Relaxed structures from a DFT study of BaTiO3 (P4mm); tetragonal perovskite structure, in shear on (010) along [100]

They can include metastable forms, forms that only their symmetry keeps from distorting, and reference structures, such as a clean host or a free molecule. Many lattices were held, and may come from another functional.

The crystal (BaTiO3), relaxed in r2SCAN with its shear strain held at 1.4% and its other strains free:
{"group": "Cmm2", "cell": {"a": 5.577, "b": 5.656, "c": 4.118}, "sites": [["Ba", "2a", 0, 0, 0.0002], ["O", "2b", 0, 0.5, 0.0404], ["O", "4c", 0.25, 0.25, 0.5228], ["Ti", "2b", 0, 0.5, 0.4818]]}

The crystal (BaTiO3), relaxed in r2SCAN with its shear strain held at 3.5% and its other strains free:
{"group": "P2", "cell": {"a": 3.97, "b": 4.118, "c": 3.977, "beta": 92.0}, "sites": [["Ba", "1a", 0, 0.0001, 0], ["O", "1b", 0, 0.5229, 0.5], ["O", "1c", 0.5, 0.5226, 0], ["O", "1d", 0.5, 0.0404, 0.5], ["Ti", "1d", 0.5, 0.4819, 0.5]]}

The crystal (BaTiO3), relaxed in r2SCAN with its shear strain held at 7% and its other strains free:
{"group": "P2", "cell": {"a": 3.965, "b": 4.117, "c": 3.994, "beta": 93.99}, "sites": [["Ba", "1a", 0, 0.9998, 0], ["O", "1b", 0, 0.5236, 0.5], ["O", "1c", 0.5, 0.5218, 0], ["O", "1d", 0.5, 0.0407, 0.5], ["Ti", "1d", 0.5, 0.4821, 0.5]]}

The crystal (BaTiO3), relaxed in r2SCAN with its shear strain held at 10.5% and its other strains free:
{"group": "P2", "cell": {"a": 3.955, "b": 4.119, "c": 4.025, "beta": 95.95}, "sites": [["Ba", "1a", 0, 0.9991, 0], ["O", "1b", 0, 0.5249, 0.5], ["O", "1c", 0.5, 0.5205, 0], ["O", "1d", 0.5, 0.0412, 0.5], ["Ti", "1d", 0.5, 0.4823, 0.5]]}

The crystal (BaTiO3), relaxed in r2SCAN with its shear strain held at 14% and its other strains free:
{"group": "P2", "cell": {"a": 3.94, "b": 4.122, "c": 4.069, "beta": 97.85}, "sites": [["Ba", "1a", 0, 0.9979, 0], ["O", "1b", 0, 0.5269, 0.5], ["O", "1c", 0.5, 0.5187, 0], ["O", "1d", 0.5, 0.0422, 0.5], ["Ti", "1d", 0.5, 0.4823, 0.5]]}

The crystal (BaTiO3), relaxed in r2SCAN with its shear strain held at 17.5% and its other strains free:
{"group": "P2", "cell": {"a": 3.911, "b": 4.132, "c": 4.137, "beta": 99.67}, "sites": [["Ba", "1a", 0, 0.9957, 0], ["O", "1b", 0, 0.5307, 0.5], ["O", "1c", 0.5, 0.5159, 0], ["O", "1d", 0.5, 0.0441, 0.5], ["Ti", "1d", 0.5, 0.4817, 0.5]]}

The crystal (BaTiO3), relaxed in r2SCAN with its shear strain held at 21% and its other strains free:
{"group": "P2", "cell": {"a": 3.866, "b": 4.16, "c": 4.232, "beta": 101.37}, "sites": [["Ba", "1a", 0, 0.9909, 0], ["O", "1b", 0, 0.5379, 0.5], ["O", "1c", 0.5, 0.5117, 0], ["O", "1d", 0.5, 0.048, 0.5], ["Ti", "1d", 0.5, 0.4795, 0.5]]}

The crystal (BaTiO3), relaxed in r2SCAN with its shear strain held at 24.5% and its other strains free:
{"group": "P2", "cell": {"a": 3.462, "b": 5.224, "c": 4.135, "beta": 103.61}, "sites": [["Ba", "1a", 0, 0.9305, 0], ["O", "1b", 0, 0.6136, 0.5], ["O", "1c", 0.5, 0.4652, 0], ["O", "1d", 0.5, 0.1102, 0.5], ["Ti", "1d", 0.5, 0.4485, 0.5]]}

The crystal (BaTiO3), relaxed in r2SCAN with its shear strain held at 22.75% and its other strains free:
{"group": "P2", "cell": {"a": 3.818, "b": 4.235, "c": 4.284, "beta": 102.18}, "sites": [["Ba", "1a", 0, 0.9825, 0], ["O", "1b", 0, 0.5487, 0.5], ["O", "1c", 0.5, 0.5062, 0], ["O", "1d", 0.5, 0.0554, 0.5], ["Ti", "1d", 0.5, 0.4752, 0.5]]}

The crystal (BaTiO3), relaxed in r2SCAN with its shear strain held at 23.63% and its other strains free:
{"group": "P2", "cell": {"a": 3.496, "b": 5.151, "c": 4.138, "beta": 103.11}, "sites": [["Ba", "1a", 0, 0.931, 0], ["O", "1b", 0, 0.6088, 0.5], ["O", "1c", 0.5, 0.4716, 0], ["O", "1d", 0.5, 0.1071, 0.5], ["Ti", "1d", 0.5, 0.4496, 0.5]]}

The crystal (BaTiO3), relaxed in r2SCAN with its shear strain held at 23.19% and its other strains free:
{"group": "P2", "cell": {"a": 3.514, "b": 5.113, "c": 4.138, "beta": 102.86}, "sites": [["Ba", "1a", 0, 0.9315, 0], ["O", "1b", 0, 0.6058, 0.5], ["O", "1c", 0.5, 0.4752, 0], ["O", "1d", 0.5, 0.1051, 0.5], ["Ti", "1d", 0.5, 0.4504, 0.5]]}

The crystal (BaTiO3), relaxed in r2SCAN with its shear strain held at 22.75% and its other strains free:
{"group": "P2", "cell": {"a": 3.807, "b": 4.272, "c": 4.276, "beta": 102.2}, "sites": [["Ba", "1a", 0, 0.9795, 0], ["O", "1b", 0, 0.5514, 0.5], ["O", "1c", 0.5, 0.5053, 0], ["O", "1d", 0.5, 0.0584, 0.5], ["Ti", "1d", 0.5, 0.4735, 0.5]]}

The crystal (BaTiO3), relaxed in PBEsol with its shear strain held at 1.4% and its other strains free:
{"group": "Cmm2", "cell": {"a": 5.556, "b": 5.634, "c": 4.046}, "sites": [["Ba", "2a", 0, 0, 0.0029], ["O", "2b", 0, 0.5, 0.0332], ["O", "4c", 0.25, 0.25, 0.5222], ["Ti", "2b", 0, 0.5, 0.4876]]}

The crystal (BaTiO3), relaxed in PBEsol with its shear strain held at 3.5% and its other strains free:
{"group": "P2", "cell": {"a": 3.955, "b": 4.046, "c": 3.961, "beta": 92.0}, "sites": [["Ba", "1a", 0, 0.0028, 0], ["O", "1b", 0, 0.5222, 0.5], ["O", "1c", 0.5, 0.522, 0], ["O", "1d", 0.5, 0.0333, 0.5], ["Ti", "1d", 0.5, 0.4876, 0.5]]}

The crystal (BaTiO3), relaxed in PBEsol with its shear strain held at 7% and its other strains free:
{"group": "P2", "cell": {"a": 3.951, "b": 4.046, "c": 3.978, "beta": 93.99}, "sites": [["Ba", "1a", 0, 0.0026, 0], ["O", "1b", 0, 0.5229, 0.5], ["O", "1c", 0.5, 0.5214, 0], ["O", "1d", 0.5, 0.0334, 0.5], ["Ti", "1d", 0.5, 0.4877, 0.5]]}

The crystal (BaTiO3), relaxed in PBEsol with its shear strain held at 10.5% and its other strains free:
{"group": "P2", "cell": {"a": 3.944, "b": 4.046, "c": 4.005, "beta": 95.95}, "sites": [["Ba", "1a", 0, 0.002, 0], ["O", "1b", 0, 0.5239, 0.5], ["O", "1c", 0.5, 0.5203, 0], ["O", "1d", 0.5, 0.0339, 0.5], ["Ti", "1d", 0.5, 0.4879, 0.5]]}

The crystal (BaTiO3), relaxed in PBEsol with its shear strain held at 14% and its other strains free:
{"group": "P2", "cell": {"a": 3.932, "b": 4.047, "c": 4.046, "beta": 97.87}, "sites": [["Ba", "1a", 0, 0.0013, 0], ["O", "1b", 0, 0.5255, 0.5], ["O", "1c", 0.5, 0.5187, 0], ["O", "1d", 0.5, 0.0345, 0.5], ["Ti", "1d", 0.5, 0.488, 0.5]]}

The crystal (BaTiO3), relaxed in PBEsol with its shear strain held at 17.5% and its other strains free:
{"group": "P2", "cell": {"a": 3.909, "b": 4.05, "c": 4.11, "beta": 99.7}, "sites": [["Ba", "1a", 0, 0.9996, 0], ["O", "1b", 0, 0.5284, 0.5], ["O", "1c", 0.5, 0.5164, 0], ["O", "1d", 0.5, 0.0357, 0.5], ["Ti", "1d", 0.5, 0.4878, 0.5]]}

The crystal (BaTiO3), relaxed in PBEsol with its shear strain held at 21% and its other strains free:
{"group": "P2", "cell": {"a": 3.877, "b": 4.059, "c": 4.194, "beta": 101.43}, "sites": [["Ba", "1a", 0, 0.9969, 0], ["O", "1b", 0, 0.5328, 0.5], ["O", "1c", 0.5, 0.5138, 0], ["O", "1d", 0.5, 0.0378, 0.5], ["Ti", "1d", 0.5, 0.4867, 0.5]]}

The crystal (BaTiO3), relaxed in PBEsol with its shear strain held at 28% and its other strains free:
{"group": "P2", "cell": {"a": 3.36, "b": 5.349, "c": 4.11, "beta": 105.64}, "sites": [["Ba", "1a", 0, 0.9281, 0], ["O", "1b", 0, 0.6259, 0.5], ["O", "1c", 0.5, 0.4518, 0], ["O", "1d", 0.5, 0.1149, 0.5], ["Ti", "1d", 0.5, 0.4472, 0.5]]}

The crystal (BaTiO3), relaxed in PBEsol with its shear strain held at 26.25% and its other strains free:
{"group": "P2", "cell": {"a": 3.402, "b": 5.258, "c": 4.111, "beta": 104.63}, "sites": [["Ba", "1a", 0, 0.9296, 0], ["O", "1b", 0, 0.6209, 0.5], ["O", "1c", 0.5, 0.4587, 0], ["O", "1d", 0.5, 0.1107, 0.5], ["Ti", "1d", 0.5, 0.448, 0.5]]}

The crystal (BaTiO3), relaxed in PBEsol with its shear strain held at 25.38% and its other strains free:
{"group": "P2", "cell": {"a": 3.786, "b": 4.166, "c": 4.333, "beta": 103.4}, "sites": [["Ba", "1a", 0, 0.9819, 0], ["O", "1b", 0, 0.5531, 0.5], ["O", "1c", 0.5, 0.5037, 0], ["O", "1d", 0.5, 0.0508, 0.5], ["Ti", "1d", 0.5, 0.4785, 0.5]]}

The crystal (BaTiO3), relaxed in PBEsol with its shear strain held at 25.81% and its other strains free:
{"group": "P2", "cell": {"a": 3.767, "b": 4.202, "c": 4.345, "beta": 103.59}, "sites": [["Ba", "1a", 0, 0.9783, 0], ["O", "1b", 0, 0.5576, 0.5], ["O", "1c", 0.5, 0.5016, 0], ["O", "1d", 0.5, 0.0541, 0.5], ["Ti", "1d", 0.5, 0.4765, 0.5]]}

The crystal (BaTiO3), relaxed in PBEsol with its shear strain held at 25.81% and its other strains free:
{"group": "P2", "cell": {"a": 3.413, "b": 5.231, "c": 4.112, "beta": 104.38}, "sites": [["Ba", "1a", 0, 0.93, 0], ["O", "1b", 0, 0.6197, 0.5], ["O", "1c", 0.5, 0.46, 0], ["O", "1d", 0.5, 0.1098, 0.5], ["Ti", "1d", 0.5, 0.4484, 0.5]]}

The crystal (BaTiO3), relaxed in PBEsol with its shear strain held at 24.5% and its other strains free:
{"group": "P2", "cell": {"a": 3.814, "b": 4.125, "c": 4.304, "beta": 103.02}, "sites": [["Ba", "1a", 0, 0.987, 0], ["O", "1b", 0, 0.5462, 0.5], ["O", "1c", 0.5, 0.5071, 0], ["O", "1d", 0.5, 0.0464, 0.5], ["Ti", "1d", 0.5, 0.4812, 0.5]]}

The crystal (BaTiO3), relaxed in RPBE with its shear strain held at 1.4% and its other strains free:
{"group": "Cmm2", "cell": {"a": 5.599, "b": 5.678, "c": 4.439}, "sites": [["Ba", "2a", 0, 0, 0.9764], ["O", "2b", 0, 0.5, 0.0634], ["O", "4c", 0.25, 0.25, 0.531], ["Ti", "2b", 0, 0.5, 0.4663]]}

The crystal (BaTiO3), relaxed in RPBE with its shear strain held at 3.5% and its other strains free:
{"group": "P2", "cell": {"a": 3.985, "b": 4.44, "c": 3.994, "beta": 92.0}, "sites": [["Ba", "1a", 0, 0.9761, 0], ["O", "1b", 0, 0.5314, 0.5], ["O", "1c", 0.5, 0.5306, 0], ["O", "1d", 0.5, 0.0636, 0.5], ["Ti", "1d", 0.5, 0.4663, 0.5]]}

The crystal (BaTiO3), relaxed in RPBE with its shear strain held at 7% and its other strains free:
{"group": "P2", "cell": {"a": 3.969, "b": 4.475, "c": 4.01, "beta": 93.99}, "sites": [["Ba", "1a", 0, 0.9725, 0], ["O", "1b", 0, 0.5344, 0.5], ["O", "1c", 0.5, 0.5294, 0], ["O", "1d", 0.5, 0.0664, 0.5], ["Ti", "1d", 0.5, 0.4654, 0.5]]}

The crystal (BaTiO3), relaxed in RPBE with its shear strain held at 10.5% and its other strains free:
{"group": "P2", "cell": {"a": 3.926, "b": 4.635, "c": 4.019, "beta": 95.98}, "sites": [["Ba", "1a", 0, 0.956, 0], ["O", "1b", 0, 0.5429, 0.5], ["O", "1c", 0.5, 0.531, 0], ["O", "1d", 0.5, 0.0774, 0.5], ["Ti", "1d", 0.5, 0.4608, 0.5]]}

The crystal (BaTiO3), relaxed in RPBE with its shear strain held at 8.75% and its other strains free:
{"group": "P2", "cell": {"a": 3.955, "b": 4.529, "c": 4.014, "beta": 94.99}, "sites": [["Ba", "1a", 0, 0.9667, 0], ["O", "1b", 0, 0.5372, 0.5], ["O", "1c", 0.5, 0.5302, 0], ["O", "1d", 0.5, 0.0702, 0.5], ["Ti", "1d", 0.5, 0.4637, 0.5]]}

The crystal (BaTiO3), relaxed in RPBE with its shear strain held at 14% and its other strains free:
{"group": "P2", "cell": {"a": 3.844, "b": 4.923, "c": 4.031, "beta": 97.96}, "sites": [["Ba", "1a", 0, 0.9308, 0], ["O", "1b", 0, 0.5582, 0.5], ["O", "1c", 0.5, 0.5298, 0], ["O", "1d", 0.5, 0.0947, 0.5], ["Ti", "1d", 0.5, 0.4545, 0.5]]}

The crystal (BaTiO3), relaxed in RPBE with its shear strain held at 17.5% and its other strains free:
{"group": "P2", "cell": {"a": 3.773, "b": 5.045, "c": 4.086, "beta": 99.83}, "sites": [["Ba", "1a", 0, 0.9224, 0], ["O", "1b", 0, 0.5715, 0.5], ["O", "1c", 0.5, 0.5199, 0], ["O", "1d", 0.5, 0.1016, 0.5], ["Ti", "1d", 0.5, 0.4526, 0.5]]}

The crystal (BaTiO3), relaxed in RPBE with its shear strain held at 15.75% and its other strains free:
{"group": "P2", "cell": {"a": 3.806, "b": 4.989, "c": 4.058, "beta": 98.9}, "sites": [["Ba", "1a", 0, 0.9261, 0], ["O", "1b", 0, 0.5656, 0.5], ["O", "1c", 0.5, 0.5243, 0], ["O", "1d", 0.5, 0.0984, 0.5], ["Ti", "1d", 0.5, 0.4535, 0.5]]}

The crystal (BaTiO3), relaxed in RPBE with its shear strain held at 21% and its other strains free:
{"group": "P2", "cell": {"a": 3.673, "b": 5.174, "c": 4.149, "beta": 101.64}, "sites": [["Ba", "1a", 0, 0.9174, 0], ["O", "1b", 0, 0.5896, 0.5], ["O", "1c", 0.5, 0.5025, 0], ["O", "1d", 0.5, 0.1081, 0.5], ["Ti", "1d", 0.5, 0.4504, 0.5]]}

The crystal (BaTiO3), relaxed in RPBE with its shear strain held at 28% and its other strains free:
{"group": "P2", "cell": {"a": 3.481, "b": 5.455, "c": 4.196, "beta": 105.43}, "sites": [["Ba", "1a", 0, 0.924, 0], ["O", "1b", 0, 0.6193, 0.5], ["O", "1c", 0.5, 0.4592, 0], ["O", "1d", 0.5, 0.1189, 0.5], ["Ti", "1d", 0.5, 0.4467, 0.5]]}

The crystal (BaTiO3), relaxed in RPBE with its shear strain held at 31.5% and its other strains free:
{"group": "P2", "cell": {"a": 3.409, "b": 5.583, "c": 4.21, "beta": 107.36}, "sites": [["Ba", "1a", 0, 0.9303, 0], ["O", "1b", 0, 0.6273, 0.5], ["O", "1c", 0.5, 0.4417, 0], ["O", "1d", 0.5, 0.1233, 0.5], ["Ti", "1d", 0.5, 0.4453, 0.5]]}

The crystal (BaTiO3), relaxed in RPBE with its shear strain held at 24.5% and its other strains free:
{"group": "P2", "cell": {"a": 3.573, "b": 5.312, "c": 4.18, "beta": 103.51}, "sites": [["Ba", "1a", 0, 0.9197, 0], ["O", "1b", 0, 0.6066, 0.5], ["O", "1c", 0.5, 0.4798, 0], ["O", "1d", 0.5, 0.1135, 0.5], ["Ti", "1d", 0.5, 0.4484, 0.5]]}
